Relaxed structures: P-3m1 Li2CeN2(0001) on R3m InSe(0001)

4 cells of Li2CeN2(0001) on 3 of InSe(0001), with [2-1-10] along [10-10]; the film is strained by −2.4% and −2.4% in the plane and +1.6% along its normal. The learned potential PET-MAD placed the film on the substrate, for up to three pairs of terminations. DFT then relaxed up to 6 Å on each side of the interface, with the rest of the substrate held and the rest of the film rigid, and the same atoms of each slab alone.

The strained slab of P-3m1 Li2CeN2(0001) alone (20 Ce, 40 Li and 40 N atoms), relaxed in r2SCAN+rVV10:
100
Lattice="0 6.9663 0 -6.033 -3.4832 0 0 0 40.32" pbc="T T F"
Li -5.762 -1.941 6.986
Li -2.746 -0.199 6.986
Li -5.762 1.543 6.986
Li -2.746 3.284 6.986
N -4.757 -0.199 7.859
N -1.74 1.543 7.859
N -4.757 3.284 7.859
N -1.74 5.026 7.859
Ce -3.751 -1.94 9.146
Ce -0.735 -0.199 9.147
Ce -3.751 1.543 9.147
Ce -0.735 3.284 9.146
N -5.762 -1.941 10.422
N -2.746 -0.199 10.421
N -5.762 1.543 10.422
N -2.746 3.284 10.422
Li -4.757 -0.199 11.324
Li -1.74 1.543 11.324
Li -4.757 3.284 11.324
Li -1.74 5.025 11.324
Li -5.762 -1.941 12.475
Li -2.746 -0.199 12.475
Li -5.762 1.543 12.475
Li -2.746 3.284 12.475
N -4.757 -0.199 13.377
N -1.741 1.543 13.377
N -4.757 3.285 13.377
N -1.741 5.026 13.377
Ce -3.751 -1.941 14.649
Ce -0.735 -0.2 14.649
Ce -3.751 1.542 14.649
Ce -0.735 3.284 14.649
N -5.764 -1.941 15.922
N -2.747 -0.2 15.922
N -5.764 1.542 15.922
N -2.747 3.284 15.922
Li -4.757 -0.199 16.824
Li -1.74 1.542 16.824
Li -4.757 3.284 16.824
Li -1.74 5.025 16.824
Li -5.762 -1.941 17.988
Li -2.746 -0.199 17.988
Li -5.762 1.543 17.988
Li -2.746 3.284 17.988
N -4.757 -0.199 18.89
N -1.741 1.543 18.89
N -4.757 3.285 18.89
N -1.741 5.026 18.89
Ce -3.751 -1.941 20.162
Ce -0.735 -0.2 20.162
Ce -3.751 1.542 20.162
Ce -0.735 3.284 20.162
N -5.764 -1.941 21.434
N -2.747 -0.2 21.434
N -5.764 1.542 21.434
N -2.747 3.284 21.434
Li -4.757 -0.199 22.336
Li -1.74 1.542 22.336
Li -4.757 3.284 22.336
Li -1.74 5.025 22.336
Li -5.762 -1.941 23.5
Li -2.746 -0.199 23.5
Li -5.762 1.543 23.5
Li -2.746 3.284 23.5
N -4.757 -0.199 24.402
N -1.741 1.543 24.402
N -4.757 3.285 24.402
N -1.741 5.026 24.402
Ce -3.751 -1.941 25.674
Ce -0.735 -0.2 25.674
Ce -3.751 1.542 25.674
Ce -0.735 3.284 25.674
N -5.764 -1.941 26.946
N -2.747 -0.2 26.946
N -5.764 1.542 26.946
N -2.747 3.284 26.946
Li -4.757 -0.199 27.849
Li -1.74 1.542 27.849
Li -4.757 3.284 27.849
Li -1.74 5.025 27.849
Li -5.763 -1.943 28.95
Li -2.747 -0.201 28.95
Li -5.763 1.541 28.95
Li -2.747 3.282 28.95
N -4.756 -0.202 29.856
N -1.739 1.539 29.856
N -4.756 3.281 29.856
N -1.739 5.023 29.856
Ce -3.746 -1.94 31.119
Ce -0.729 -0.198 31.119
Ce -3.746 1.543 31.119
Ce -0.729 3.285 31.119
N -5.765 -1.947 32.402
N -2.749 -0.206 32.402
N -5.765 1.536 32.402
N -2.749 3.278 32.402
Li -4.756 -0.204 33.273
Li -1.74 1.537 33.273
Li -4.756 3.279 33.273
Li -1.74 5.021 33.273
